Relaxed point defects in RaSnO3 (Pm-3m)

Each is one defect in a periodic cell, named by the atoms that it adds and removes. Nearby atoms may have rearranged, and its site needn't be the most stable one. Unless it was free, the lattice is the bulk crystal's, which may come from another functional.

Sn in place of one Ra atom (O36Ra11Sn13, charge +1, atomic moments summing to 0.8 μB), loosely relaxed in r2SCAN:
60
Lattice="4.1804 8.3609 4.1804 4.1804 4.1804 -8.3609 -4.1804 8.3609 -4.1804" pbc="T T T"
O 2.126 12.542 -10.379
Ra 0.006 8.366 -8.352
O 2.111 10.434 -8.37
Ra 0.022 12.537 -8.382
O 2.103 14.649 -8.362
O 2.315 4.178 -6.483
Sn 2.127 6.272 -6.268
O 2.058 8.346 -6.312
O -1.93 8.363 -6.331
Sn 2.082 10.446 -6.294
O 4.187 10.424 -6.26
O 0.004 10.502 -6.288
O 2.122 12.547 -6.282
O -0.013 14.597 -6.288
Sn 2.076 14.637 -6.286
O 4.184 14.668 -6.252
O 2.047 16.742 -6.311
O 4.194 6.381 -6.233
Sn -2.092 10.413 -6.227
O 4.193 18.702 -6.223
O 6.274 12.544 -6.131
Sn 7.654 12.539 -4.483
O 2.047 2.125 -4.174
Ra 0.009 4.205 -4.192
O -2.007 6.22 -4.173
O 2.093 6.224 -4.196
Ra -0.022 8.362 -4.175
Ra 4.176 8.35 -4.18
O 2.087 10.449 -4.197
O -2.015 10.499 -4.165
O 6.391 10.657 -4.204
Ra 0.001 12.526 -4.211
Ra 4.068 12.558 -4.174
O 6.398 14.427 -4.209
O 2.04 14.645 -4.173
O -1.995 4.167 -2.079
O 2.003 4.152 -2.08
Sn -2.102 6.306 -2.114
O 0.014 6.297 -2.079
Sn 2.086 6.259 -2.102
O 2.135 8.363 -2.106
Sn -2.106 10.419 -2.111
O 0.012 10.432 -2.073
Sn 2.084 10.457 -2.104
O 4.201 10.535 -2.128
Sn 6.303 10.456 -2.078
O -2.008 12.557 -2.06
O 2.008 12.575 -2.094
O 4.223 14.542 -2.125
Sn 2.088 14.684 -2.051
O -0.026 14.932 -1.906
Ra 0.006 4.158 -0.007
O 2.125 6.298 0.005
Ra -0.018 8.365 -0.021
Ra 4.204 8.36 -0.032
O 2.135 10.431 0.001
Ra -0.001 12.564 -0.012
Sn 2.058 6.225 2.044
Sn 2.062 10.498 2.045
O 4.159 10.154 2.264
